Relaxed structures from a DFT study of a free-standing (101) film of 5 cation layers cut from tetragonal (P42/nmc) Hf0.5Zr0.5O2; indexed on a 3.6 × 3.6 × 5.2 Å cell, Hf and Zr in alternate planes, with 4 × (O replaced by NH) on each face per 45 Å² cell

They can include metastable forms, forms that only their symmetry keeps from distorting, and reference structures, such as a clean host or a free molecule. Many lattices were held, and may come from another functional. Learned potentials proposed many of the starting structures, and made any amorphous part.

A film (8 H, 10 Hf, 8 N, 32 O and 10 Zr atoms), relaxed in r2SCAN+rVV10:
68
Lattice="7.1594 0 0 3.5797 6.2971 0 0 0 30" pbc="T T F"
H 3.586 0.211 7
H 7.16 0.209 6.998
H 5.373 3.688 7.115
H 8.951 3.693 7.112
N 3.583 0.271 8.02
N 7.164 0.269 8.018
N 5.374 3.649 8.137
N 8.952 3.65 8.134
Hf 3.582 4.61 9.026
Hf 7.162 4.61 9.023
Zr 1.796 1.419 9.075
Zr 5.372 1.422 9.081
O 3.582 2.327 9.732
O 7.167 2.319 9.732
O 5.37 5.776 9.897
O 8.953 5.775 9.895
O 3.582 4.423 11.094
O 7.156 4.419 11.087
O 1.799 1.619 11.353
O 5.373 1.629 11.353
Hf 7.17 2.523 11.936
Hf 3.581 2.524 11.955
Zr 5.375 5.666 11.979
Zr 8.964 5.655 11.975
O 3.595 0.219 12.574
O 7.167 0.24 12.573
O 5.358 3.75 12.822
O 8.945 3.753 12.816
O 3.513 2.314 14.03
O 7.175 2.333 14.015
O 5.368 5.935 14.333
O 8.988 5.883 14.311
Hf 3.623 0.433 14.908
Hf 7.163 0.485 14.919
Zr 5.419 3.624 14.886
Zr 8.968 3.615 14.903
O 7.182 4.499 15.431
O 3.621 4.44 15.524
O 5.363 1.735 15.723
O 1.695 1.757 15.868
O 3.645 0.296 16.939
O 6.942 0.243 16.996
O 5.463 3.796 17.243
O 8.954 3.998 17.373
Zr 5.404 1.58 17.783
Hf 3.709 4.691 17.814
Zr 1.843 1.64 17.899
Hf 7.147 4.75 18.038
O 3.635 2.54 18.541
O 5.394 5.993 18.582
N 7.2 2.334 18.667
O 8.454 6.221 19.045
N 3.513 4.853 19.892
O 6.691 4.452 20.096
O 2.022 1.583 20.347
Hf 7.28 2.537 20.685
Hf 3.468 3.032 20.733
Zr 5.255 5.841 20.723
O 5.242 1.957 20.84
Zr 9.041 5.95 20.919
O 8.815 3.834 21.535
O 7.182 0.568 21.635
N 7.123 6.172 22.184
N 4.587 4.165 22.312
H 3.49 0.691 22.794
H 5.262 3.619 22.839
H 7.104 5.373 22.816
H 4.07 4.706 23.002

A film (8 H, 10 Hf, 8 N, 32 O and 10 Zr atoms), relaxed in r2SCAN+rVV10:
68
Lattice="7.1594 0 0 3.5797 6.2971 0 0 0 30" pbc="T T F"
H 3.643 0.228 6.99
H 7.121 0.234 6.987
H 8.961 3.307 7.16
H 8.957 4.908 7.161
N 8.959 4.108 7.794
N 3.607 0.312 8.007
N 7.156 0.321 8.004
O 5.386 3.621 8.3
Zr 1.803 1.22 9.073
Zr 5.377 1.498 9.053
Hf 3.689 4.615 9.103
Hf 7.072 4.617 9.102
O 3.465 2.467 9.581
O 7.298 2.461 9.601
N 5.379 5.723 9.895
O 8.965 5.792 9.892
O 5.378 1.747 11.2
O 3.572 4.426 11.161
O 7.187 4.431 11.161
O 1.811 1.617 11.381
Hf 7.196 2.521 11.946
Hf 3.572 2.524 11.981
Zr 8.972 5.636 11.96
Zr 5.384 5.679 11.984
O 7.137 0.295 12.55
O 3.644 0.28 12.56
O 5.363 3.743 12.843
O 8.959 3.754 12.832
O 3.511 2.332 14.047
O 7.197 2.353 14.019
O 9.002 5.885 14.329
O 5.377 5.967 14.328
Hf 3.641 0.444 14.915
Hf 7.17 0.505 14.93
Zr 5.427 3.642 14.89
Zr 8.977 3.634 14.919
O 7.184 4.52 15.439
O 3.637 4.459 15.538
O 5.376 1.751 15.723
O 1.693 1.777 15.886
O 3.657 0.317 16.946
O 6.947 0.261 17.006
O 5.474 3.809 17.26
O 8.963 4.02 17.38
Zr 5.413 1.6 17.79
Hf 3.72 4.709 17.825
Zr 1.85 1.66 17.911
Hf 7.155 4.769 18.049
O 3.643 2.559 18.551
O 5.404 6.011 18.59
N 7.209 2.352 18.68
O 8.46 6.243 19.056
N 3.521 4.873 19.902
O 6.7 4.472 20.107
O 2.031 1.601 20.36
Hf 7.289 2.556 20.698
Hf 3.476 3.052 20.744
Zr 5.264 5.86 20.734
O 5.25 1.977 20.854
Zr 9.05 5.97 20.929
O 8.824 3.854 21.546
O 7.19 0.587 21.646
N 7.132 6.191 22.196
N 4.595 4.186 22.323
H 3.498 0.709 22.805
H 7.114 5.392 22.827
H 5.269 3.64 22.851
H 4.077 4.727 23.013

A film (8 H, 10 Hf, 8 N, 32 O and 10 Zr atoms), relaxed in r2SCAN+rVV10:
68
Lattice="7.1594 0 0 3.5797 6.2971 0 0 0 30" pbc="T T F"
H 7.165 0.273 7
H 8.253 5.965 7.042
H 3.225 0.332 7.058
H 8.925 3.7 7.091
N 3.962 0.009 7.689
N 7.211 0.267 8.021
N 8.993 3.622 8.108
O 5.337 3.689 8.288
Hf 3.619 4.574 8.981
Zr 5.405 1.429 9.143
Zr 1.622 1.538 9.117
Hf 7.113 4.482 9.106
O 3.56 2.208 9.648
N 7.128 2.418 9.742
O 5.528 5.839 9.814
O 8.938 5.767 9.885
O 3.661 4.396 11.007
O 7.164 4.47 11.179
O 1.784 1.624 11.388
O 5.359 1.616 11.389
Hf 7.147 2.544 11.941
Zr 5.395 5.69 11.94
Hf 3.571 2.521 11.969
Zr 8.947 5.677 11.977
O 7.168 0.21 12.559
O 3.594 0.26 12.583
O 5.35 3.764 12.818
O 9.011 3.774 12.806
O 3.533 2.332 14.034
O 7.197 2.339 14.018
O 5.375 5.947 14.321
O 8.985 5.901 14.31
Hf 3.618 0.448 14.914
Hf 7.168 0.485 14.911
Zr 5.42 3.637 14.875
Zr 8.977 3.629 14.901
O 7.187 4.509 15.416
O 3.628 4.462 15.519
O 5.373 1.75 15.722
O 1.728 1.764 15.861
O 3.66 0.301 16.942
O 6.964 0.262 16.993
O 5.471 3.811 17.242
O 8.963 4.012 17.358
Zr 5.414 1.595 17.777
Hf 3.717 4.705 17.811
Zr 1.851 1.648 17.893
Hf 7.157 4.758 18.04
O 3.643 2.551 18.534
O 5.406 6.004 18.582
N 7.213 2.353 18.663
O 8.472 6.231 19.041
N 3.524 4.863 19.889
O 6.705 4.466 20.098
O 2.032 1.593 20.344
Hf 7.292 2.548 20.682
Hf 3.479 3.042 20.729
Zr 5.266 5.852 20.722
O 5.253 1.969 20.834
Zr 9.052 5.96 20.916
O 8.827 3.845 21.533
O 7.192 0.579 21.632
N 7.134 6.186 22.182
N 4.597 4.175 22.309
H 3.502 0.704 22.792
H 5.272 3.629 22.837
H 7.115 5.387 22.814
H 4.078 4.713 23
